Relaxed structures: Fm-3m Au(111) on Pbam Ca2SnO4(010)

8 cells of Au(111) on 3 of Ca2SnO4(010), with [10-1] along [100]; the film is strained by −1.1% and −2.7% in the plane and +2.6% along its normal. The learned potential PET-MAD placed the film on the substrate, for up to three pairs of terminations. DFT then relaxed up to 6 Å on each side of the interface, with the rest of the substrate held and the rest of the film rigid, and the same atoms of each slab alone.

The interface (Au40Ca24O48Sn12), relaxed in r2SCAN+rVV10:
124
Lattice="0 5.7479 0 -9.8038 0 0 0 0 44.8" pbc="T T F"
O -6.536 1.084 7.224
O -3.268 1.084 7.224
O 0 1.084 7.224
Sn -8.171 5.712 7.835
Sn -4.903 5.712 7.835
Sn -1.635 5.712 7.835
O -6.536 4.421 8.203
O -3.268 4.421 8.203
O 0 4.421 8.203
Ca -6.536 2.467 9.405
Ca -3.268 2.467 9.405
Ca 0 2.467 9.405
O -8.171 0.795 9.66
O -4.904 0.795 9.66
O -1.635 0.795 9.66
O -8.172 3.655 10.671
O -4.904 3.655 10.671
O -1.636 3.655 10.671
Ca -6.537 5.342 10.857
Ca -3.269 5.342 10.857
Ca -0.001 5.342 10.857
O -6.536 1.569 12.103
O -3.268 1.569 12.103
O 0 1.569 12.103
Sn -8.17 2.874 12.545
Sn -4.902 2.874 12.545
Sn -1.634 2.874 12.545
O -6.536 4.179 13.02
O -3.268 4.179 13.02
O 0 4.179 13.02
Ca -6.536 0.403 14.304
Ca -3.268 0.403 14.304
Ca 0 0.403 14.304
O -8.17 2.088 14.415
O -4.902 2.088 14.415
O -1.634 2.088 14.415
O -8.17 4.962 15.515
O -4.902 4.962 15.515
O -1.634 4.962 15.515
Ca -6.536 3.277 15.626
Ca -3.268 3.277 15.626
Ca 0 3.277 15.626
O -6.536 1.305 16.91
O -3.268 1.305 16.91
O 0 1.305 16.91
Sn -8.17 0 17.385
Sn -4.902 0 17.385
Sn -1.634 0 17.385
O -6.536 4.443 17.86
O -3.268 4.443 17.86
O 0 4.443 17.86
Ca -6.536 2.471 19.144
Ca -3.268 2.471 19.144
Ca 0 2.471 19.144
O -8.17 0.786 19.256
O -4.902 0.786 19.256
O -1.634 0.786 19.256
O -8.175 3.661 20.346
O -4.901 3.661 20.339
O -1.626 3.661 20.346
Ca -9.803 5.349 20.468
Ca -6.537 5.345 20.457
Ca -3.265 5.345 20.456
O -9.8 1.576 21.748
O -6.537 1.574 21.736
O -3.261 1.573 21.736
Sn -8.17 2.872 22.209
Sn -4.899 2.869 22.197
Sn -1.627 2.87 22.207
O -9.8 4.188 22.705
O -6.538 4.176 22.671
O -3.258 4.176 22.671
Ca -9.796 0.436 24.034
Ca -6.523 0.42 23.989
Ca -3.271 0.42 23.986
O -8.172 2.124 24.101
O -4.897 2.103 24.078
O -1.621 2.122 24.098
Ca -6.516 3.448 25.108
Ca -3.276 3.445 25.102
O -4.894 4.989 25.099
Ca -9.798 3.462 25.154
O -8.131 5.041 25.195
O -1.658 5.042 25.188
Au -7.362 5.586 27.442
Au -2.321 5.587 27.431
Au -4.831 1.308 27.612
Au -9.739 1.305 27.733
Au -4.843 4.206 27.712
Au -2.376 2.672 27.829
Au -7.282 2.666 27.855
Au -9.736 4.141 27.992
Au -3.183 1.193 30.138
Au -5.636 5.566 30.096
Au -8.057 1.197 30.189
Au -5.579 2.68 30.2
Au -8.024 4.121 30.241
Au -3.169 4.14 30.155
Au -0.74 5.574 30.222
Au -0.719 2.662 30.272
Au -6.326 1.229 32.604
Au -1.424 1.229 32.604
Au -8.777 2.666 32.604
Au -3.875 2.666 32.604
Au -6.326 4.103 32.604
Au -1.424 4.103 32.604
Au -8.777 5.54 32.604
Au -3.875 5.54 32.604
Au -9.591 1.224 35.044
Au -4.689 1.224 35.044
Au -7.14 2.66 35.044
Au -2.239 2.66 35.044
Au -9.591 4.098 35.044
Au -4.689 4.098 35.044
Au -7.14 5.535 35.044
Au -2.239 5.535 35.044
Au -7.954 1.224 37.545
Au -3.052 1.224 37.545
Au -5.503 2.661 37.545
Au -0.601 2.661 37.545
Au -7.954 4.098 37.545
Au -3.052 4.098 37.545
Au -5.503 5.535 37.545
Au -0.601 5.535 37.545

The strained slab of Fm-3m Au(111) alone (Au40), relaxed in r2SCAN+rVV10:
40
Lattice="0 5.7479 0 -9.8038 0 0 0 0 23.04" pbc="T T F"
Au -9.766 1.205 6.651
Au -4.864 1.205 6.651
Au -7.315 2.642 6.651
Au -2.413 2.642 6.651
Au -9.766 4.079 6.651
Au -4.864 4.079 6.651
Au -7.315 5.516 6.651
Au -2.413 5.516 6.651
Au -8.106 1.204 9.118
Au -3.204 1.204 9.118
Au -5.655 2.641 9.118
Au -0.753 2.641 9.118
Au -8.106 4.078 9.118
Au -3.204 4.078 9.118
Au -5.655 5.515 9.118
Au -0.753 5.515 9.118
Au -6.428 1.203 11.521
Au -1.526 1.203 11.521
Au -8.879 2.64 11.521
Au -3.977 2.64 11.521
Au -6.428 4.077 11.521
Au -1.526 4.077 11.521
Au -8.879 5.514 11.521
Au -3.977 5.514 11.521
Au -9.693 1.198 13.96
Au -4.792 1.198 13.96
Au -7.242 2.635 13.96
Au -2.341 2.635 13.96
Au -9.693 4.072 13.96
Au -4.792 4.072 13.96
Au -7.242 5.508 13.96
Au -2.341 5.508 13.96
Au -8.056 1.198 16.462
Au -3.154 1.198 16.462
Au -5.605 2.635 16.462
Au -0.703 2.635 16.462
Au -8.056 4.072 16.462
Au -3.154 4.072 16.462
Au -5.605 5.509 16.462
Au -0.703 5.509 16.462

The interface (Au40Ca24O48Sn12), relaxed in r2SCAN+rVV10:
124
Lattice="0 5.7479 0 -9.8038 0 0 0 0 44.8" pbc="T T F"
O -8.172 3.879 7.205
O -4.905 3.879 7.205
O -1.637 3.879 7.205
Ca -6.538 5.237 7.442
Ca -3.27 5.237 7.442
Ca -0.002 5.237 7.442
O -6.536 1.515 8.51
O -3.268 1.515 8.51
O 0 1.515 8.51
Sn -8.17 2.851 8.941
Sn -4.902 2.851 8.941
Sn -1.634 2.851 8.941
O -6.537 4.139 9.521
O -3.268 4.139 9.521
O -0.001 4.139 9.521
Ca -9.803 0.41 10.762
Ca -6.535 0.41 10.762
Ca -3.267 0.41 10.762
O -8.17 2.075 10.823
O -4.902 2.075 10.823
O -1.634 2.075 10.823
O -8.171 4.96 11.939
O -4.903 4.96 11.939
O -1.635 4.96 11.939
Ca -6.536 3.277 12.036
Ca -3.268 3.277 12.036
Ca 0 3.277 12.036
O -6.536 1.305 13.319
O -3.268 1.305 13.319
O 0 1.305 13.319
Sn -8.17 0 13.794
Sn -4.902 0 13.794
Sn -1.634 0 13.794
O -6.536 4.443 14.27
O -3.268 4.443 14.27
O 0 4.443 14.27
Ca -6.536 2.471 15.553
Ca -3.268 2.471 15.553
Ca 0 2.471 15.553
O -8.17 0.786 15.665
O -4.902 0.786 15.665
O -1.634 0.786 15.665
O -8.17 3.66 16.764
O -4.902 3.66 16.764
O -1.634 3.66 16.764
Ca -6.536 5.345 16.876
Ca -3.268 5.345 16.876
Ca 0 5.345 16.876
O -6.536 1.569 18.159
O -3.268 1.569 18.159
O 0 1.569 18.159
Sn -8.17 2.874 18.635
Sn -4.902 2.874 18.635
Sn -1.634 2.874 18.635
O -6.536 4.179 19.11
O -3.268 4.179 19.11
O 0 4.179 19.11
Ca -6.537 0.411 20.41
Ca -3.27 0.408 20.404
Ca 0 0.408 20.405
O -8.169 2.093 20.5
O -4.904 2.092 20.499
O -1.635 2.088 20.495
O -8.171 4.973 21.624
O -4.904 4.972 21.62
O -1.636 4.954 21.602
Ca -9.803 3.287 21.667
Ca -6.536 3.297 21.674
Ca -3.272 3.287 21.663
O -6.532 1.293 22.962
O -3.253 1.282 22.953
O -0.025 1.28 22.954
Sn -8.176 5.741 23.509
Sn -4.9 5.741 23.506
Sn -1.636 5.711 23.484
O -6.535 4.429 23.922
O -3.276 4.401 23.898
O 0.001 4.397 23.901
Ca -6.539 2.448 25.046
Ca -3.241 2.437 25.037
Ca -0.035 2.427 25.043
O -1.644 0.903 25.282
O -8.191 1.021 25.252
O -4.883 1.024 25.258
Au -1.762 5.51 27.426
Au -4.26 1.126 27.706
Au -9.114 4.031 27.72
Au -4.21 4.02 27.7
Au -6.675 5.438 27.715
Au -9.087 1.139 27.769
Au -1.753 2.68 27.8
Au -6.667 2.63 27.952
Au -2.533 1.153 30.114
Au -0.111 5.487 30.148
Au -7.433 1.151 30.233
Au -4.941 2.601 30.231
Au -0.083 2.597 30.205
Au -2.526 4.081 30.181
Au -4.979 5.484 30.174
Au -7.448 4.069 30.254
Au -5.694 1.175 32.602
Au -0.792 1.175 32.602
Au -8.145 2.612 32.602
Au -3.243 2.612 32.602
Au -5.694 4.049 32.602
Au -0.792 4.049 32.602
Au -8.145 5.486 32.602
Au -3.243 5.486 32.602
Au -8.959 1.169 35.042
Au -4.057 1.169 35.042
Au -6.508 2.606 35.042
Au -1.606 2.606 35.042
Au -8.959 4.043 35.042
Au -4.057 4.043 35.042
Au -6.508 5.48 35.042
Au -1.606 5.48 35.042
Au -7.321 1.17 37.544
Au -2.419 1.17 37.544
Au -9.772 2.607 37.544
Au -4.87 2.607 37.544
Au -7.321 4.044 37.544
Au -2.419 4.044 37.544
Au -9.772 5.481 37.544
Au -4.87 5.481 37.544

The interface (Au40Ca24O48Sn12), relaxed in r2SCAN+rVV10:
124
Lattice="0 5.7479 0 -9.8038 0 0 0 0 43.2" pbc="T T F"
O -8.17 0.706 6.683
O -4.902 0.706 6.683
O -1.634 0.706 6.683
Ca -6.535 2.175 6.686
Ca -3.267 2.175 6.686
Ca 0.001 2.175 6.686
O -8.17 3.589 7.662
O -4.902 3.589 7.662
O -1.634 3.589 7.662
Ca -6.535 5.294 7.811
Ca -3.267 5.294 7.811
Ca 0 5.294 7.811
O -6.537 1.556 9.131
O -3.269 1.556 9.131
O -0.001 1.556 9.131
Sn -8.17 2.86 9.567
Sn -4.902 2.86 9.567
Sn -1.634 2.86 9.567
O -6.536 4.165 10.041
O -3.268 4.165 10.041
O 0 4.165 10.041
Ca -6.536 0.403 11.324
Ca -3.268 0.403 11.324
Ca 0 0.403 11.324
O -8.17 2.088 11.436
O -4.902 2.088 11.436
O -1.634 2.088 11.436
O -8.17 4.962 12.535
O -4.902 4.962 12.535
O -1.634 4.962 12.535
Ca -6.536 3.277 12.647
Ca -3.268 3.277 12.647
Ca 0 3.277 12.647
O -6.536 1.305 13.93
O -3.268 1.305 13.93
O 0 1.305 13.93
Sn -8.17 0 14.405
Sn -4.902 0 14.405
Sn -1.634 0 14.405
O -6.536 4.443 14.881
O -3.268 4.443 14.881
O 0 4.443 14.881
Ca -6.536 2.471 16.164
Ca -3.268 2.471 16.164
Ca 0 2.471 16.164
O -8.17 0.786 16.276
O -4.902 0.786 16.276
O -1.634 0.786 16.276
O -8.17 3.66 17.375
O -4.902 3.66 17.375
O -1.634 3.66 17.375
Ca -6.536 5.345 17.487
Ca -3.268 5.345 17.487
Ca 0 5.345 17.487
O -6.536 1.569 18.77
O -3.268 1.569 18.77
O 0 1.569 18.77
Sn -8.17 2.874 19.246
Sn -4.902 2.874 19.246
Sn -1.634 2.874 19.246
O -6.533 4.179 19.702
O -3.271 4.179 19.702
O 0 4.175 19.696
Ca -0.001 0.412 20.939
Ca -6.527 0.398 20.977
Ca -3.278 0.398 20.976
O -8.17 2.096 21.118
O -4.902 2.089 21.113
O -1.635 2.096 21.118
O -8.185 4.982 22.143
O -1.621 4.983 22.143
O -4.902 4.928 22.217
Ca -0.001 3.304 22.343
Ca -6.545 3.264 22.363
Ca -3.26 3.265 22.362
O -6.504 1.253 23.526
O -3.302 1.256 23.53
O -0.001 1.337 23.551
Sn -8.173 0.093 23.968
Sn -1.633 0.096 23.967
Sn -4.904 5.746 24.058
O -6.645 4.486 24.464
O -3.161 4.491 24.463
O -0.003 4.617 24.485
Au -7.432 1.073 26.608
Au -2.417 1.084 26.61
Au -4.935 2.491 26.701
Au -0.027 2.479 26.657
Au -7.335 3.901 26.671
Au -2.542 3.913 26.68
Au -0.028 5.337 26.791
Au -4.929 5.48 26.79
Au -0.751 1.072 29.133
Au -8.105 2.548 29.083
Au -3.203 2.519 29.101
Au -0.778 3.933 29.117
Au -5.645 3.968 29.122
Au -8.102 5.394 29.113
Au -3.199 5.398 29.132
Au -5.674 1.107 29.173
Au -8.831 1.091 31.53
Au -3.929 1.091 31.53
Au -6.38 2.528 31.53
Au -1.478 2.528 31.53
Au -8.831 3.965 31.53
Au -3.929 3.965 31.53
Au -6.38 5.402 31.53
Au -1.478 5.402 31.53
Au -7.194 1.085 33.969
Au -2.292 1.085 33.969
Au -9.645 2.522 33.969
Au -4.743 2.522 33.969
Au -7.194 3.959 33.969
Au -2.292 3.959 33.969
Au -9.645 5.396 33.969
Au -4.743 5.396 33.969
Au -5.556 1.086 36.471
Au -0.655 1.086 36.471
Au -8.008 2.523 36.471
Au -3.106 2.523 36.471
Au -5.556 3.96 36.471
Au -0.655 3.96 36.471
Au -8.008 5.397 36.471
Au -3.106 5.397 36.471
